Relaxed structures: Cu3TaS3Te

In Cu3TaS3Te, every Cu atom was replaced by Ag or Au. Each began in the structure of Cu3TaS3Te, and the atoms and the lattice relaxed within its symmetry.

Cu3TaS3Te (R3m), relaxed in r2SCAN (our DFT code):
{"group": "R3m", "cell": {"a": 8.072, "c": 9.371}, "sites": [["Cu", "9b", 0.0072, 0.5036, 0.6665], ["S", "9b", 0.1787, 0.3575, 0.7522], ["Ta", "3a", 0, 0, 0.1706], ["Te", "3a", 0, 0, 0.4524]]}

Cu3TaS3Te (R3m), relaxed in BEEF-vdW (VASP):
{"group": "R3m", "cell": {"a": 8.208, "c": 9.506}, "sites": [["Cu", "9b", 0.0059, 0.503, 0.6668], ["S", "9b", 0.18, 0.3601, 0.7525], ["Ta", "3a", 0, 0, 0.1701], ["Te", "3a", 0, 0, 0.4513]]}

Cu3TaS3Te (R3m), relaxed in rev-vdW-DF2 (CP2K):
{"group": "R3m", "cell": {"a": 8.078, "c": 9.335}, "sites": [["Cu", "9b", 0.0068, 0.5034, 0.6666], ["S", "9b", 0.1778, 0.3556, 0.7506], ["Ta", "3a", 0, 0, 0.1703], ["Te", "3a", 0, 0, 0.4573]]}

Ag3TaS3Te (R3m), relaxed in r2SCAN (our DFT code):
{"group": "R3m", "cell": {"a": 8.96, "c": 10.012}, "sites": [["Ag", "9b", 0.1689, 0.3377, 0.0034], ["S", "9b", 0.1933, 0.3866, 0.754], ["Ta", "3a", 0, 0, 0.1669], ["Te", "3a", 0, 0, 0.4399]]}

Ag3TaS3Te (R3m), relaxed in BEEF-vdW (VASP):
{"group": "R3m", "cell": {"a": 9.139, "c": 10.148}, "sites": [["Ag", "9b", 0.1699, 0.3397, 0.0038], ["S", "9b", 0.1954, 0.3907, 0.7539], ["Ta", "3a", 0, 0, 0.1666], ["Te", "3a", 0, 0, 0.4395]]}

Ag3TaS3Te (R3m), relaxed in rev-vdW-DF2 (CP2K):
{"group": "R3m", "cell": {"a": 8.948, "c": 9.848}, "sites": [["Ag", "9b", 0.1688, 0.3375, 0.0039], ["S", "9b", 0.1923, 0.3847, 0.7511], ["Ta", "3a", 0, 0, 0.1662], ["Te", "3a", 0, 0, 0.4479]]}

Au3TaS3Te (R3m), relaxed in r2SCAN (our DFT code):
{"group": "R3m", "cell": {"a": 8.709, "c": 9.877}, "sites": [["Au", "9b", 0.1719, 0.3438, 0.0033], ["S", "9b", 0.1881, 0.3762, 0.7513], ["Ta", "3a", 0, 0, 0.166], ["Te", "3a", 0, 0, 0.4494]]}

Au3TaS3Te (R3m), relaxed in BEEF-vdW (VASP):
{"group": "R3m", "cell": {"a": 8.879, "c": 10.016}, "sites": [["Au", "9b", 0.1733, 0.3465, 0.0035], ["S", "9b", 0.1901, 0.3803, 0.7511], ["Ta", "3a", 0, 0, 0.1656], ["Te", "3a", 0, 0, 0.4496]]}
